Relaxed structures: amorphous As24Ge12Se64

A learned potential made each cell by melting and quenching, and set its density. DFT then relaxed only the atoms.

A cell of the glass (As20Ge10Se53), relaxed in r2SCAN-D3:
83
Lattice="13.732 0 0 0 13.732 0 0 0 13.732" pbc="T T T"
As 0.587 11.168 0.345
As 9.238 12.588 0.282
Ge 3.262 7.891 0.719
As 8.939 7.116 0.859
Se 0.047 13.497 1.094
Se 3.541 5.551 1.206
Se 10.886 11.053 1.195
As 12.59 6.795 1.293
Se 2.766 2.178 1.355
Se 5.53 13.723 1.451
Se 7.23 5.656 1.705
Se 10.539 5.827 2.096
As 3.245 0 2.328
Ge 11.995 12.784 2.414
Se 8.377 8.906 2.48
Se 10.716 1.057 2.611
Se 12.93 8.663 2.809
Se 3.047 8.966 2.889
As 6.68 7.424 3.267
As 1.202 7.52 3.372
Se 8.511 12.013 3.83
Ge 9.284 0.445 4.432
Se 1.109 11.688 4.414
Se 3.708 0.611 4.637
Se 7.421 1.907 4.591
Se 12.531 11.815 4.578
As 6.245 12.232 4.728
Se 0.292 1.61 4.993
Se 8.103 6.651 5.094
Se 5.871 9.878 5.295
Se 10.365 3.943 5.382
Se 4.517 6.375 5.683
As 1.744 13.636 5.814
As 1.11 7.812 5.91
Ge 8.449 3.027 6.44
Se 12.613 8.392 6.393
Se 1.241 5.529 6.533
Se 9.569 10.11 6.45
As 10.399 0.065 6.643
Ge 12.409 1.504 6.751
As 6.613 6.509 6.913
Se 6.659 12.785 7.045
Ge 7.326 10.529 7.073
Se 11.885 3.808 7.185
As 2.785 9.211 7.339
As 3.378 5.602 7.653
Se 6.947 4.25 7.793
Se 9.155 1.483 8.09
Se 3.282 2.007 8.331
Se 1.11 10.59 8.325
Se 10.1 6.607 8.366
Ge 9.553 8.92 8.498
Se 13.312 0.225 8.585
As 12.338 7.479 8.689
Se 3.013 7.549 9.029
Se 7.336 9.467 9.208
Se 0.149 3.802 9.442
Se 2.846 11.806 9.387
Ge 1.235 1.669 9.48
Se 11.467 9.486 9.775
As 4.627 2.606 10.253
Se 9.476 12.083 10.658
Se 12.376 3.083 11.115
Se 3.237 4.383 11.124
As 2.157 10.345 11.447
As 3.873 0.559 11.492
Se 1.563 1.05 11.734
As 11.634 6.097 11.705
Se 13.661 11.226 11.759
Se 5.515 7.08 11.947
Se 8.88 1.537 11.951
Se 9.36 5.109 12.165
As 10.613 13.593 12.175
Se 8.204 11.078 12.408
Se 13.053 4.546 12.82
Ge 4.659 5.069 12.919
Se 11.741 8.031 13.142
Se 1.401 8.115 13.157
Se 6.17 3.268 13.269
Se 9.686 3.202 13.442
Se 2.897 11.567 13.443
Ge 4.556 1.558 13.67
Se 5.415 8.629 13.691

A cell of the glass (As20Ge10Se53), relaxed in r2SCAN-D3:
83
Lattice="13.732 0 0 0 13.732 0 0 0 13.732" pbc="T T T"
Ge 0.88 1.045 0.072
Ge 10.11 5.636 0.376
Se 1.597 12.561 0.404
Se 3.023 7.709 0.595
Se 2.275 2.843 0.744
As 6.839 12.304 0.764
Se 6.779 7.429 1.053
Se 5.852 1.911 1.517
As 4.714 6.287 1.602
As 8.368 10.576 1.741
Se 12.944 1.087 1.753
Se 11.886 11.263 1.77
Se 4.943 11.969 2.194
Se 8.631 12.882 2.201
As 0.009 12.574 2.304
As 12.274 4.143 2.59
As 4.358 0.468 2.804
Se 10.269 5.449 2.788
As 13.034 7.667 3.24
Se 0.429 5.57 3.257
Se 1.328 8.972 3.338
As 7.065 7.595 3.48
Se 4.668 7.241 3.808
Se 7.288 9.946 3.877
Se 7.058 4.055 4.246
Se 3.081 3.349 4.284
Se 5.687 0.525 4.839
Se 12.311 3.243 4.835
As 0.456 10.673 4.784
Se 2.545 11.901 5.007
As 10.247 2.061 5.12
Se 11.413 13.684 5.096
Ge 5.224 2.811 5.2
Se 9.52 12.285 5.411
Se 10.319 8.693 5.587
Ge 12.631 7.815 5.745
Se 4.167 10.508 5.919
As 8.305 4.983 6.038
Ge 2.689 4.017 6.526
Se 2.353 6.339 6.647
Se 7.052 6.965 6.766
Se 0.274 9.387 6.87
As 10.471 10.799 6.975
Se 12.438 5.91 7.095
Se 4.825 3.432 7.446
Se 10.23 2.446 7.523
Se 0.92 2.875 7.636
As 9.113 7.799 7.644
As 7.915 3.217 7.78
Se 8.432 10.081 8.065
Ge 3.859 10.962 8.266
Se 2.04 12.511 8.306
As 0.689 6.467 8.375
Se 3.441 8.78 9.065
Se 5.757 12.066 9.179
Se 0.944 4.327 9.463
Se 7.94 4.819 9.582
Se 12.763 11.512 10.092
Se 11.774 7.787 10.189
As 13.669 9.3 10.439
As 5.351 1.729 10.464
Se 1.249 12.199 10.495
Se 10.999 3.168 10.694
Se 6.853 8.691 10.849
Se 7.674 1.17 10.948
Ge 8.735 3.295 11.246
Ge 4.489 8.626 11.19
As 6.462 11.047 11.304
Se 13.654 1.412 11.687
Se 5.057 3.732 11.813
Se 4.186 0.3 12.071
Se 3.323 6.787 12.203
Ge 11.883 7.66 12.546
Se 4.38 10.571 12.485
Se 9.772 10.711 12.477
Se 10.243 0.202 12.732
As 11.652 2.144 12.802
Se 13.657 9.186 12.883
As 11.629 11.987 13.053
Se 12.387 5.474 13.339
Ge 4.31 2.218 13.463
Se 8.495 3.918 13.535
Se 9.736 7.922 13.5

A cell of the glass (As20Ge10Se53), relaxed in r2SCAN-D3:
83
Lattice="13.732 0 0 0 13.732 0 0 0 13.732" pbc="T T T"
Se 8.209 4.757 0.004
As 10.574 2.191 0.346
Se 10.447 9.065 0.556
Se 4.037 12.224 0.628
Se 8.438 1.055 0.92
Se 12.211 0.581 1.014
As 10.213 5.633 1.029
Se 4.971 1.979 1.558
Se 3.182 8.549 1.712
Se 4.344 4.216 1.775
Se 13.082 7.677 1.846
Se 7.466 11.595 1.751
Ge 1.59 6.814 1.913
Se 7.586 7.837 2.107
Se 10.979 3.652 2.166
Se 0.748 11.268 2.159
Se 1.049 2.59 2.398
As 2.598 12.756 2.549
Ge 7.105 1.852 2.713
As 6.327 9.788 2.908
As 1.936 9.65 3.493
As 2.84 3.694 3.584
Se 7.816 3.932 3.6
Ge 8.193 12.28 3.9
Se 10.515 12.772 4.033
As 0.413 0.95 4.077
Se 1.977 5.865 4.053
Se 3.526 11.297 4.243
Se 6.831 0.373 4.604
As 10.294 7.643 4.922
Se 11.92 5.851 4.994
Se 6.083 6.435 4.991
Se 7.447 10.315 5.031
As 10.185 1.184 5.095
Se 12.37 2.22 5.184
As 6.033 4.014 5.214
Se 2.269 1.328 5.601
Se 11.476 9.541 5.694
As 9.242 4.715 6.702
As 8.687 7.214 6.83
Se 13.435 12.588 6.805
As 13.297 5.505 6.924
Ge 5.039 6.825 7.08
Se 3.8 8.836 7.084
Se 7.136 3.722 7.328
Se 9.768 0.525 7.381
Se 3.332 5.195 7.357
Se 0.192 7.776 7.413
As 9.828 10.298 7.38
Ge 1.161 0.575 7.551
Ge 2.355 7.242 8.134
Ge 11.693 13.215 8.301
As 13.488 2.347 8.541
Se 9.817 8.279 8.646
Se 6.88 11.976 8.672
Se 10.262 4.068 8.792
Se 11.932 5.696 8.914
Se 2.852 13.474 8.987
Se 6.376 6.845 9.063
Se 11.034 11.19 9.278
Se 1.426 3.409 9.842
Se 12.534 0.764 10.1
As 7.108 10.264 10.343
As 7.766 13.577 10.269
Ge 2.906 1.623 10.423
Se 5.076 2.577 10.541
Se 2.511 7.144 10.498
Ge 4.82 7.653 10.695
Se 4.81 10.004 10.969
Se 5.93 0.627 11.6
Se 13.41 8.545 11.696
Se 7.872 11.897 12.004
As 11.205 9.555 12.07
As 7.917 6.657 12.285
Se 12.389 11.633 12.429
Se 2.009 1.124 12.582
Se 11.413 5.543 12.666
Se 5.54 6.599 12.705
Se 2.289 12.556 12.851
Ge 13.256 6.866 13.349
Se 1.522 5.567 13.624
As 8.1 8.726 13.716
Se 10.75 12.771 13.693

A cell of the glass (As20Ge10Se53), relaxed in r2SCAN-D3:
83
Lattice="13.732 0 0 0 13.732 0 0 0 13.732" pbc="T T T"
Se 10.045 12.029 0.057
Ge 6.593 4.748 0.417
Se 12.453 0.878 0.64
As 3.212 9.748 0.691
Se 6.811 8.274 1.226
Se 2.728 13.568 1.191
Se 5.281 6.504 1.339
As 9.192 2.25 1.514
Se 0.956 9.89 1.511
Se 7.368 0.593 1.693
Ge 1.187 5.74 1.937
Se 8.195 4.324 2.099
Se 12.666 6.461 2.13
Se 1.762 3.483 2.289
Se 8.547 7.785 2.691
Se 4.051 10.357 2.839
Ge 2.787 12.324 3.222
As 9.294 12.712 3.39
Se 2.628 6.767 3.561
Se 7.111 12.074 4.216
Se 0.733 11.802 4.329
Se 0.385 1.359 4.418
Se 9.745 0.98 4.685
As 1.582 3.412 4.731
Se 1.232 8.19 4.736
Se 10.431 10.966 4.815
As 7.892 8.023 5.011
Se 3.743 13.554 5.009
Se 13.284 4.672 5.057
Se 5.528 8.131 5.085
Se 5.806 4.104 5.372
Ge 8.242 10.401 5.459
Se 11.727 7.73 5.593
Se 9.741 4.729 5.843
As 1.46 13.488 5.888
As 0.037 6.683 6.292
Ge 5.303 6.162 6.43
As 9.007 13.697 6.745
Ge 7.652 4.223 6.901
Se 6.719 0.723 7.111
As 10.078 6.761 7.087
Se 3.125 6.331 7.304
Se 12.072 12.313 7.47
Se 7.457 10.414 7.716
As 4.091 10.801 7.844
Se 1.741 10.297 7.905
Se 9.916 1.676 8.179
Se 6.901 6.119 8.172
As 10.932 10.313 8.212
Se 13.518 1.523 8.276
As 7.652 2.382 8.559
As 3.285 4.475 8.847
Se 11.416 5.783 8.886
As 9.004 11.58 9.223
Se 0.96 4.894 9.25
Se 4.934 9.171 9.45
Se 3.686 12.506 9.542
As 13.074 13.204 9.48
Se 8.812 8.072 10.019
Se 12.336 9.625 10.093
Ge 0.268 2.836 10.165
As 1.902 11.028 10.211
Ge 11.091 7.599 10.401
Se 4.077 5.532 10.835
Se 11.106 13.688 10.792
Se 3.123 9.068 10.95
Se 8.583 10.124 11.086
As 5.718 3.842 11.263
Se 12.17 3.387 11.501
Se 1.527 1.635 11.767
Se 6.704 12.937 11.84
Se 7.465 5.338 12.04
Se 11.067 6.738 12.595
Se 9.138 2.134 12.81
As 12.083 12.796 12.811
As 13.637 2.667 13.309
Se 1.476 6.161 13.332
As 3.404 11.979 13.288
Ge 8.365 13.714 13.347
Se 13.348 9.594 13.358
Se 5.087 3.071 13.49
Se 5.769 11.587 13.544
Ge 13.102 7.239 13.666

A cell of the glass (As20Ge10Se53), relaxed in r2SCAN-D3:
83
Lattice="13.732 0 0 0 13.732 0 0 0 13.732" pbc="T T T"
Se 3.614 7.898 0.023
Ge 3.572 5.511 0.129
Se 13.695 12.122 0.329
Se 2.443 0.739 0.356
Se 5.772 4.568 0.555
Se 9.834 4.284 0.678
Se 13.554 8.417 0.824
Se 11.514 1.106 1.734
Ge 1.901 7.676 1.664
Se 1.846 5.298 1.766
As 12.698 10.49 1.779
Se 3.225 11.207 1.901
As 1.523 12.948 1.942
Se 6.53 0.535 2.062
As 5.183 2.661 2.098
As 2.732 2.236 2.234
As 9.587 2.489 2.306
Se 13.243 2.586 2.283
Se 9.737 8.644 2.388
Se 6.086 7.197 2.634
As 10.395 6.51 3.313
As 7.192 5.216 3.633
Se 8.623 12.054 3.825
Se 12.686 6.99 3.905
Se 2.519 8.043 3.915
Ge 2.257 10.379 3.874
Se 13.653 10.883 3.949
Se 3.232 0.997 4.073
Ge 8.424 9.692 4.085
As 6.381 13.051 4.138
Se 5.332 3.749 4.199
Se 6.148 8.921 4.189
Se 10.325 3.474 4.382
Ge 12.582 2.644 4.574
Se 12.6 0.337 5.16
Ge 9.568 6.872 5.636
Se 7.128 1.005 5.742
Se 3.444 11.182 5.783
Se 0.361 3.905 5.889
Se 7.425 5.848 5.912
Ge 12.983 6.015 6.039
Se 9.471 9.173 6.153
As 1.633 12.32 6.874
Se 0.923 7.429 7.031
Se 3.825 4.414 7.107
Se 10.949 5.772 7.227
Se 2.311 0.817 7.493
As 7.651 13.195 7.549
As 12.651 0.284 7.564
Se 11.446 11.89 7.575
As 5.72 3.042 7.823
Se 11.121 2.09 7.889
Se 5.433 7.851 8.339
Se 5.487 12.505 8.304
Ge 4.449 0.937 8.55
Se 2.013 10.878 8.759
As 4.174 5.836 9.036
Se 7.971 1.261 9.193
Se 11.91 8.591 9.319
As 0.451 7.711 9.372
Se 8.056 9.85 9.514
As 7.407 7.495 9.648
Ge 12.196 10.934 9.63
Se 13.701 5.388 9.794
Se 5.88 4.331 9.871
As 11.076 1.771 10.279
Se 0.573 11.732 10.394
Se 10.145 3.928 10.675
Se 3.66 0.821 10.795
Se 13.468 2.067 10.86
As 7.323 0.031 11.211
Ge 9.255 9.87 11.539
Se 10.837 11.623 11.497
Se 6.258 7.285 11.779
Se 2.829 4.523 11.863
Se 5.565 1.438 12.039
Se 9.972 7.666 12.049
As 0.579 5.444 12.114
As 8.594 3.408 12.486
Se 13.213 3.396 12.743
Se 8.902 1.021 12.778
Se 7.867 10.184 13.427
As 7.97 7.738 13.464

A cell of the glass (As18Ge9Se50), relaxed in r2SCAN-D3:
77
Lattice="13.4025 0 0 0 13.4025 0 0 0 13.4025" pbc="T T T"
Se 8.448 3.87 0.271
Se 4.617 13.134 0.327
As 2.19 13.38 0.366
Se 5.066 3.472 0.6
Se 12.591 9.126 0.601
Ge 2.726 3.326 1.014
Ge 10.567 3.492 1.273
As 8.518 5.87 1.747
As 8.721 9.958 1.704
Se 11.038 1.225 1.821
Se 6.468 9.075 1.782
Se 1.722 11.493 1.789
Se 2.365 5.367 2.186
Se 1.936 1.519 2.286
Se 7.519 1.438 3.052
As 0.185 4.921 3.09
Se 10.042 8.36 3.062
Se 10.173 4.779 3.188
Se 6.588 5.578 3.174
Se 10.159 12.15 3.806
As 9.785 1.155 3.859
As 6.601 7.891 3.894
Se 0.025 7.017 4.352
Se 4.3 7.713 4.554
Se 4.795 2.837 4.821
Se 0.882 3.513 4.912
Se 5.817 11.125 5.049
As 6.662 1.386 5.282
As 9.458 8.722 5.381
As 3.894 9.887 5.601
Se 12.228 3.687 6.007
Ge 12.195 6.076 6.145
Se 9.809 6.462 6.135
Ge 10.557 11.926 6.127
Se 12.3 0.123 6.308
Se 2.621 0.324 6.276
Se 8.388 2.93 6.436
Se 11.437 9.758 6.391
Ge 3.806 2.262 6.916
As 7.232 10.491 7.092
Se 5.966 5.391 7.265
Se 8.582 12.471 7.344
Se 13.396 7.098 7.938
As 4.563 9.149 7.98
As 6.901 3.391 8.186
As 3.835 5.924 8.223
Se 1.91 12.71 8.25
Se 5.551 1.41 8.338
Se 2.626 3.777 8.302
Se 13.143 0.269 8.487
Se 5.578 11.201 8.698
As 10.181 8.303 9.031
Se 2.441 9.394 9.058
Se 8.077 8.966 9.519
Se 10.255 0.907 9.571
Se 12.711 3.736 9.632
Ge 12.803 6.058 9.977
Se 11.721 9.954 10.121
Se 7.871 3.637 10.329
As 7.993 1.106 10.458
Se 4.548 6.359 10.477
Ge 2.791 7.915 10.916
Se 10.698 6.664 11.033
As 11.385 3.061 11.528
Se 0.808 11.649 11.461
As 10.823 13.045 11.546
Se 4.933 0.569 11.584
As 4.533 3.01 11.713
Se 0.858 6.777 11.661
Se 12.662 1.078 12.078
Se 2.147 3.104 12.12
Ge 11.199 8.885 12.135
Se 8.794 0.637 12.634
Se 8.927 8.9 12.941
Se 3.217 8.92 13.005
Ge 1.199 10.255 13.198
Se 12.361 4.35 13.384
